Relaxed structures: amorphous Ge31Se48S21

A learned potential made each cell by melting and quenching, and DFT then relaxed it at 0 K.

A cell of the glass, with its volume free (31 Ge, 21 S and 48 Se atoms), relaxed in r2SCAN+rVV10:
100
Lattice="14.2994 0 0 0 14.2994 0 0 0 14.2994" pbc="T T T"
Se 14.14 4.622 0.081
Ge 2.028 11.228 0.102
Se 3.847 9.757 0.195
Ge 1.429 0.409 0.293
Ge 2.501 7.795 0.281
Ge 13.621 9.197 0.297
S 7.276 5.128 0.359
S 6.936 8.723 0.835
S 2.882 13.115 0.879
Ge 5.131 5.308 1.014
S 4.481 3.188 1.181
S 0.434 10.664 1.547
Se 8.284 0.985 1.572
S 6.862 11.873 1.642
Se 12.414 7.782 1.727
Ge 13.89 3.159 1.933
Ge 14.206 6.214 1.854
Se 11.73 2.22 2.126
S 1.273 1.661 2.158
S 1.853 7.217 2.323
Ge 6.825 7.687 2.838
Ge 6.804 13.801 2.799
S 4.985 6.385 2.935
Se 4.572 0.276 3.22
Ge 4.932 2.581 3.284
Se 8.911 6.642 3.418
Se 9.949 10.275 3.475
Se 13.112 13.399 3.457
Ge 7.696 10.977 3.568
Se 13.989 4.756 3.704
Se 7.162 3.206 3.762
Ge 12.063 1.087 4.214
S 3.146 3.365 4.402
Se 6.168 9.34 4.359
Se 2.289 11.498 4.617
S 9.981 0.55 4.842
Se 7.39 12.872 4.929
Se 14.293 8.522 5.092
Se 12.474 11.963 5.224
Se 9.092 7.172 5.663
Ge 0.22 10.863 5.662
Ge 9.724 9.53 5.786
Se 12.966 2.448 5.987
Ge 6.924 3.373 6.089
Ge 3.497 4.125 6.461
S 1.73 5.466 6.475
Se 3.437 8.508 6.558
S 5.911 1.435 6.656
Se 5.59 5.218 6.757
Ge 2.99 10.839 6.794
Ge 9.827 1.322 6.947
S 8.381 10.768 6.877
Se 9.035 3.613 7.091
Ge 13.179 8.033 7.112
Se 12.191 5.876 7.183
Se 11.584 9.762 7.403
Se 4.879 11.952 7.692
Se 12.054 1.22 7.777
Se 0.935 11.305 7.905
Se 8.239 0.03 8.224
S 2.971 2.717 8.173
S 6.424 8.499 8.503
Ge 5.011 2.041 8.611
Ge 1.477 5.94 8.66
Ge 4.24 8.15 8.748
Se 0.532 8.092 8.864
Se 9.566 12.668 9.148
Ge 12.512 5.467 9.509
Se 3.596 6.064 9.708
Se 6.606 3.226 9.928
Se 0.25 4.304 9.871
Ge 4.392 11.337 9.947
Se 5.018 0.163 10.178
Se 10.877 3.967 10.312
Se 9.049 5.463 10.299
S 3.275 9.464 10.275
Ge 7.149 9.136 10.521
Se 9.471 9.39 10.486
Se 12.302 12.978 10.825
Se 12.391 7.408 10.897
Se 3.026 13.088 10.894
Se 6.375 11.262 11.235
Ge 10.102 7.287 11.404
Ge 9.989 13.422 11.401
Se 6.524 7.183 11.712
Se 5.285 3.511 11.834
Se 9.126 1.289 12.039
Se 1.207 11.315 12.115
Ge 4.705 1.265 12.373
Se 2.36 1.667 12.747
Ge 13.379 12.226 12.753
S 0.684 7.965 13.271
Se 9.111 12.245 13.3
S 12.185 10.397 13.371
Se 3.729 6.068 13.542
S 9.892 7.232 13.632
S 5.74 14.033 13.61
Ge 8.019 0.028 13.722
Ge 7.682 7.134 13.784
Se 13.471 14.042 14.296

A cell of the glass, with its volume free (31 Ge, 21 S and 48 Se atoms), relaxed in r2SCAN+rVV10:
100
Lattice="14.4093 0 0 0 14.4093 0 0 0 14.4093" pbc="T T T"
Ge 8.242 4.698 -0.001
S 1.443 1.023 0.134
Ge 13.721 1.632 0.16
S 2.076 4.384 0.244
Ge 5.261 11.304 0.153
Se 12.167 14.353 0.913
Ge 9.799 7.673 0.958
Se 6.452 3.551 1.063
Se 11.377 5.88 1.078
S 10.023 4.14 1.23
Se 9.15 12.204 1.175
Se 4.292 0.291 1.345
S 13.309 3.145 1.766
Se 5.404 7.322 1.83
Ge 13.446 8.599 1.874
Ge 0.933 4.042 2.108
Se 1.707 7.653 2.117
Ge 2.178 0.822 2.251
Se 13.294 10.964 2.315
Se 5.842 11.373 2.432
Se 9.079 9.011 2.795
S 7.561 0.111 3.042
Ge 5.491 13.651 3.081
Ge 6.295 4.505 3.23
S 4.51 5.867 3.253
Se 0.39 6.044 3.262
S 0.937 13.715 3.256
Ge 7.166 7.72 3.409
Se 2.804 10.412 3.431
Se 2.22 2.781 3.606
S 8.079 5.714 3.811
S 13.461 9.464 4.176
Ge 2.397 12.534 4.472
S 9.541 2.724 4.661
Ge 7.657 1.501 4.801
Se 5.766 2.91 4.903
Ge 1.17 9.835 5.024
Se 8.105 11.406 5.027
Se 10.764 13.683 5.064
Se 5.813 8.561 5.154
Se 4.38 13.658 5.17
Se 13.2 2.142 5.536
Ge 10.951 1.477 5.889
Se 1.869 7.909 6.196
Se 1.183 11.795 6.362
Ge 8.94 13.101 6.43
Ge 7.344 9.726 6.487
S 7.358 0.295 6.647
S 9.133 8.515 7.018
Se 13.223 5.876 7.313
Se 1.783 0.432 7.497
Ge 13.948 1.099 7.568
Se 12.783 9.574 7.576
Ge 0.054 7.863 7.709
S 12.969 13.544 7.911
Se 10.24 1.789 8.118
Se 6.058 10.747 8.169
Se 6.021 6.815 8.535
Se 9.511 12.408 8.625
Ge 8.343 7.305 8.735
Se 3.765 3.093 8.804
Se 9.651 5.35 8.795
Ge 11.111 14.156 8.948
Ge 11.756 6.427 9.079
S 13.569 2.634 9.162
Se 11.828 8.785 9.545
Ge 1.824 13.54 9.627
Ge 6.046 8.91 9.699
Se 1.128 7.93 9.815
Se 1.123 11.431 9.823
Se 4.215 13.635 9.821
Se 7.232 1.263 9.962
Ge 4.841 1.46 10.235
Se 3.609 4.943 10.19
Se 8.178 8.637 10.718
S 4.202 9.579 10.746
Ge 13.591 1.332 10.975
S 12.436 5.562 11.018
Ge 0.176 6.224 11.13
Se 11.654 14.357 11.231
S 1.206 0.514 11.331
Se 1.63 4.358 11.362
Se 9.428 11.893 12.031
Ge 7.21 2.106 12.147
Se 8.189 4.255 12.093
Se 4.852 2.194 12.519
S 13.271 2.769 12.706
Ge 4.291 9.019 12.901
S 3.831 6.844 13.221
Se 5.891 13.103 13.179
Se 14.406 7.384 13.254
Ge 8.211 13.21 13.617
Se 8.75 1.089 13.654
S 6.289 9.447 13.834
Se 11.188 9.009 13.904
Se 3.01 10.658 14.026
Ge 10.634 11.324 13.983
S 8.117 6.904 14.16
Ge 1.895 6.575 14.317
Se 12.87 12.355 14.275

A cell of the glass, with its volume free (31 Ge, 21 S and 48 Se atoms), relaxed in r2SCAN+rVV10:
100
Lattice="14.4111 0 0 0 14.4111 0 0 0 14.4111" pbc="T T T"
S 4.964 9.191 0.081
S 6.528 12.386 0.54
S 12.394 11.022 0.579
Se 4.48 3.385 0.837
S 1.797 10.941 0.751
Se 8.752 9.287 0.879
Se 11.921 7.335 0.995
S 3.45 14.116 0.967
Ge 11.373 2.107 1.379
Ge 7.916 1.713 2.019
Ge 0.388 1.63 2.155
Se 7.885 4.076 2.428
Se 13.931 13.827 2.358
Se 13.18 8.571 2.566
Se 13.087 3.156 2.68
Se 2.072 5.566 2.689
Se 9.958 0.851 2.843
S 6.215 0.641 3.002
Ge 3.389 3.564 2.957
Ge 7.727 9.346 3.014
S 2.873 8.918 3.073
Se 6.383 7.385 3.403
Se 6.016 10.977 3.499
Se 2.176 1.73 3.707
Ge 4.861 9.016 4.101
Se 9.562 9.539 4.538
Ge 8.759 4.015 4.614
Ge 13.534 7.508 4.633
Ge 13.946 13.708 4.748
Se 4.851 3.867 4.815
Ge 5.97 1.755 4.908
S 10.987 3.863 4.871
Se 1.307 5.974 4.889
Se 12.106 12.183 4.902
Ge 2.124 8.36 5.067
S 0.175 9.346 5.435
S 8.533 6.012 5.608
Se 1.688 13.056 5.555
Se 13.801 1.401 5.897
Se 8.043 2.183 5.936
Se 8.457 12.618 6.178
Se 5.154 14.355 6.176
Ge 10.571 5.463 6.362
Se 4.04 8.729 6.352
Se 8.355 10.285 6.386
Se 12.109 7.276 6.516
Ge 1.11 0.357 7.125
Se 12.042 11.34 7.083
S 2.535 2.07 7.538
Ge 10.218 12.754 7.783
Se 11.093 0.535 7.878
Ge 4.437 1.008 8.164
S 0.076 4.61 8.282
Se 10.604 4.264 8.387
Se 3.784 5.521 8.733
Se 0.991 8.268 8.666
Se 6.284 2.398 8.779
Se 6.814 6.571 8.814
Se 8.866 7.786 8.912
Se 0.483 13.515 9.023
S 3.93 13.539 9.268
Ge 12.774 0.063 9.505
Ge 14.145 6.402 9.507
S 9.1 12.192 9.648
Ge 1.914 3.956 9.683
Ge 10.237 6.092 9.83
Ge 2.695 7.177 9.93
Se 12.157 7.344 10.482
Se 13.953 1.794 10.633
Se 3.743 9.09 10.804
Ge 6.964 5.413 10.879
Se 5.912 3.266 10.958
S 12.259 12.847 10.971
Se 9.74 1.331 11.095
Ge 10.13 13.375 11.248
Se 6.761 13.978 11.26
Se 12.669 3.592 11.421
Se 1.223 5.963 11.423
Ge 4.444 13.852 11.436
S 9.112 5.265 11.575
Se 3.19 1.38 11.959
S 7.106 9.916 12
Ge 5.4 8.51 12.389
S 10.341 8.968 12.522
S 3.949 11.97 12.46
Ge 11.2 2.269 12.734
S 14.085 9.229 12.717
Se 5.799 6.223 12.8
Se 0.443 13.169 12.869
S 9.505 12.581 13.231
Ge 7.566 13.652 13.471
Ge 12.054 9.117 13.738
Ge 14.345 11.076 13.916
Ge 2.46 12.683 13.968
Se 12.176 0.634 14.122
Se 7.475 1.525 14.113
Ge 6.903 10.284 14.197
Ge 3.128 1.624 14.324
Se 0.903 2.365 14.4
Se 10.338 3.742 14.4

A cell of the glass, with its volume free (31 Ge, 21 S and 48 Se atoms), relaxed in r2SCAN+rVV10:
100
Lattice="14.5438 0 0 0 14.5438 0 0 0 14.5438" pbc="T T T"
Ge 11.605 13.389 0.125
Se 12.905 11.396 0.235
Ge 4.212 12.878 0.246
Se 3.383 7.956 0.367
S 5.471 11.218 1.037
S 9.796 7.152 1.064
Se 0.794 2.73 1.192
Se 11.575 4.11 1.231
Se 0.152 6.567 1.222
Se 9.164 10.827 1.209
Ge 3.779 9.905 1.726
S 1.965 11.097 1.825
Ge 13.834 4.44 1.862
S 6.279 5.818 1.861
Se 3.653 14.51 1.956
Se 10.44 13.861 2.118
Ge 4.328 6.88 2.248
Se 8.77 3.131 2.299
Se 14.529 13.692 2.505
Ge 0.274 1.431 3.108
Ge 9.506 7.854 3.138
S 8.61 9.89 3.145
Se 7.363 0.043 3.271
Se 6.864 2.369 3.356
Se 3.096 5.213 3.408
Ge 0.989 6.305 3.435
Ge 12.381 14.083 3.442
Se 4.62 8.754 3.643
Ge 5.143 13.892 3.669
Se 12.661 1.821 4.019
S 11.434 7.067 4.04
Se 13.945 4.708 4.222
S 5.45 11.753 4.249
S 1.878 1.989 4.602
Se 8.037 6.801 4.674
S 0.797 8.149 4.695
Se 11.945 12.619 5.24
Ge 10.117 6.107 5.555
Se 10.118 3.692 5.694
Se 4.621 0.148 5.869
S 1.314 13.211 5.945
Ge 5.526 12.531 6.361
Ge 1.331 0.853 6.454
Se 7.895 12.251 6.604
Ge 1.32 7.234 6.662
Ge 13.724 13.258 6.657
Se 3.651 7.648 6.932
Se 0.878 4.909 7.04
Se 13.688 0.952 7.434
S 7.525 5.416 7.523
Se 10.911 7.123 7.544
Se 7.65 1.443 7.631
Se 6.815 8.732 7.569
Ge 8.817 3.43 7.662
Se 4.12 3.159 7.927
Se 4.09 11.493 7.898
Se 13.828 11.598 8.291
Se 2.271 1.829 8.431
Se 0.108 8.142 8.505
S 10.209 10.223 8.636
Ge 8.732 11.908 8.796
Ge 9.342 6.072 8.92
Ge 6.423 6.868 9.072
Ge 5.669 10.188 9.068
Ge 5.812 1.979 9.166
Ge 0.562 5.903 9.178
Ge 3.953 7.213 9.249
Ge 11.745 11.646 9.41
Se 10.342 13.577 9.421
S 9.988 4.006 9.47
S 5.238 14.459 9.663
Se 2.544 5.84 10.52
S 4.339 9.054 10.492
Se 7.13 11.426 10.476
Se 13.491 5.12 10.709
Se 8.183 7.155 10.668
S 12.178 1.774 10.783
Se 6.844 3.304 10.826
Se 14.083 2.809 10.96
S 12.861 11.047 11.251
Se 2.176 13.124 11.525
Ge 4.022 14.448 11.603
Se 3.241 2.122 12.119
Ge 5.237 3.266 12.583
S 10.415 8.937 12.695
Ge 11.509 1.918 12.974
Se 4.581 5.515 13.015
Ge 11.46 10.875 12.955
Se 9.932 12.681 13.117
Se 5.671 13.629 13.098
Se 9.204 1.36 13.182
S 8.304 4.984 13.434
Se 11.939 4.213 13.478
Se 6.805 8.407 13.588
S 12.896 0.572 14.102
Se 2.121 12.042 14.076
Ge 6.536 6.131 14.208
Ge 8.983 8.853 14.434
S 5.992 2.381 14.502
Ge 8.112 3.035 14.526

A cell of the glass, with its volume free (31 Ge, 21 S and 48 Se atoms), relaxed in r2SCAN+rVV10:
100
Lattice="14.5467 0 0 0 14.5467 0 0 0 14.5467" pbc="T T T"
Se 11.633 11.204 0.211
Se 9.222 4.705 0.428
Ge 3.834 4.858 0.362
Se 8.089 0.871 0.622
S 12.967 4.317 0.717
S 13.091 7.843 0.907
S 4.086 2.729 0.959
Se 4.267 10.52 0.981
Se 1.836 13.707 0.97
Se 13.398 0.508 1.186
S 9.653 8.036 1.496
Ge 11.509 9.337 1.611
Se 8.138 11.111 1.661
Se 0.628 10.491 1.801
Ge 11.027 4.181 1.876
Ge 3.726 12.64 1.874
S 5.588 13.859 2.069
Se 0.165 8.151 2.32
Ge 12.832 11.995 2.301
S 3.512 5.71 2.402
S 10.461 2.175 2.682
Se 6.306 7.763 2.753
Ge 8.305 9.1 2.929
Ge 4.275 3.661 3.001
Ge 4.839 9.564 3.07
Ge 12.485 1.331 3.205
Ge 6.913 12.39 3.184
S 11.945 10.219 3.574
Se 10.983 5.71 3.661
Se 6.501 3.663 3.78
Ge 1.636 10.81 3.942
S 2.76 12.719 3.92
S 13.735 3.017 4.02
Se 2.763 2.483 4.349
Se 2.933 8.834 4.269
S 5.734 11.029 4.536
Se 8.613 13.368 4.47
Se 12.299 13.978 4.503
Ge 12.359 4.404 5.122
Se 9.17 8.932 5.113
Se 5.171 0.276 5.629
S 0.157 10.938 5.637
S 13.641 6.18 5.689
Ge 6.171 2.41 5.775
Ge 7.372 14.217 6.311
Ge 2.923 3.698 6.378
S 2.5 5.883 6.367
Se 12.159 1.183 6.629
Se 8.269 1.855 6.703
Ge 7.315 9.462 6.661
Se 11.388 3.578 7.072
Se 6.704 7.025 7.085
Se 3.419 12.437 7.145
Ge 0.469 5.29 7.165
Se 11.063 12.228 7.153
Se 5.017 3.665 7.427
Ge 1.563 11.013 7.394
Se 0.959 2.986 7.493
Se 2.04 8.7 7.646
Se 12.87 9.186 8.128
Se 7.417 12.626 8.111
Se 13.395 0.363 8.495
Ge 11.12 10.604 8.855
Se 8.904 9.596 8.989
Ge 11.472 13.639 9.044
S 10.851 6.199 9.075
Ge 6.115 7.36 9.296
Ge 2.693 13.028 9.321
S 0.815 11.79 9.371
Se 9.914 0.827 9.522
Se 0.053 5.824 9.45
Ge 12.765 7.288 9.544
Se 6.15 1.247 9.568
Ge 3.2 8.614 9.662
Se 5.363 9.589 9.779
Ge 7.887 14.199 9.839
Se 2.501 0.775 9.892
Se 3.93 6.27 9.933
Ge 9.569 7.613 10.178
Se 11.494 11.958 10.755
S 4.296 12.494 10.793
Ge 4.556 0.176 10.943
Se 7.623 6.465 10.891
S 2.048 8.784 11.588
S 10.704 8.655 11.84
Se 12.676 7.669 11.888
Se 7.776 13.231 11.995
S 7.819 2.633 12.189
Ge 3.314 7.074 12.274
Se 14.394 14.352 12.511
Se 0.194 2.15 12.63
Se 11.195 1.954 12.8
S 4.798 0.72 13.086
Ge 7.046 0.715 13.061
Se 1.871 13.435 13.122
Se 2.073 5.399 13.371
Se 5.157 7.732 13.571
Se 5.853 5.512 13.844
Ge 9.231 2.577 13.94
Ge 12.999 2.327 14.276

A cell of the glass, with its volume free (31 Ge, 21 S and 48 Se atoms), relaxed in r2SCAN+rVV10:
100
Lattice="14.9299 0 0 0 14.9299 0 0 0 14.9299" pbc="T T T"
S 13.174 2.817 0.125
Se 7.281 10.023 0.73
S 4.274 2.523 0.792
Se 7.968 4.186 0.797
S 6.673 13.533 0.93
S 1.24 4.484 1.163
Ge 6.756 6.105 1.396
Ge 4.692 12.75 1.663
Se 0.705 0.686 1.785
Se 13.284 1.452 1.778
Se 4.562 6.107 2.205
Ge 9.911 7.563 2.215
S 10.668 9.622 2.54
Ge 4.324 3.77 2.618
S 7.727 7.526 2.799
Se 4.582 10.875 3.112
S 10.986 5.88 3.168
Se 3.958 14.422 3.178
Se 6.082 2.914 3.944
S 2.634 3.604 4.058
Se 11.894 12.061 4.373
Se 0.36 0.269 4.705
Ge 10.786 9.975 4.725
Ge 4.122 12.604 4.707
Se 0.419 12.855 4.819
Ge 10.614 6.393 5.328
Se 11.532 0.809 5.365
Ge 4.235 2.881 5.463
Se 8.61 10.126 5.596
Se 8.318 6.229 5.92
Se 11.942 8.315 5.917
S 5.987 12.919 5.955
Ge 11.334 13.528 6.103
Se 2.247 12.349 6.167
Se 4.783 9.389 6.32
S 3.618 0.927 6.388
Se 0.269 1.558 6.779
Se 11.465 4.776 6.817
S 9.361 13.464 7.094
Ge 12.931 1.119 7.273
Ge 5.628 11.317 7.446
Se 4.752 4.009 7.521
Ge 9.194 11.273 7.562
Se 13.076 13.532 7.813
Ge 9.37 5.353 7.891
S 3.866 8.419 8.064
Ge 4.197 1.848 8.351
Se 0.355 3.869 8.561
S 11.101 10.653 8.594
Se 11.733 2.18 8.945
Se 0.582 10.242 8.934
Se 7.389 11.047 9.018
Se 4.018 12.07 8.994
Se 8.447 3.589 9.088
Se 9.957 7.311 9.157
Ge 2.925 10.011 9.372
Se 5.791 0.476 9.472
Ge 11.701 12.554 9.643
Ge 13.691 3.176 10.013
Ge 6.197 4.287 9.959
Se 2.564 1.959 10.094
Se 6.214 6.725 10.253
Se 10.002 13.917 10.507
Se 1.182 6.82 10.811
Ge 8.403 7.104 10.886
Se 12.426 4.94 10.994
Se 12.619 8.501 11.008
Ge 14.252 10.217 10.963
Ge 4.045 0.427 11.119
S 13.149 12.16 11.261
S 3.702 9.346 11.364
Se 14.376 1.543 11.596
S 2.828 13.489 11.573
Ge 13.928 6.637 11.708
Se 8.576 9.266 11.961
Se 10.55 2.464 12.309
S 9.324 5.572 12.257
Se 6.214 3.493 12.351
Ge 1.934 8.476 12.384
Se 6.176 11.986 12.351
Se 2.243 4.242 12.737
Ge 10.323 14.021 12.894
Se 0.501 10.259 12.983
Ge 12.611 1.597 13.204
Ge 4.325 13.237 13.198
Se 5.04 0.564 13.29
Se 8.991 0.995 13.312
Ge 7.574 4.936 13.463
S 12.338 14.383 13.776
S 14.096 6.492 13.942
S 6.518 6.957 14.139
Ge 8.272 8.507 14.143
Se 9.74 12.11 14.166
Ge 1.264 5.761 14.253
Se 2.707 7.649 14.449
Ge 7.386 12.014 14.364
Se 1.225 0.867 14.47
Ge 2.28 2.983 14.765
Se 10.25 7.401 14.833
S 3.31 12.256 14.913
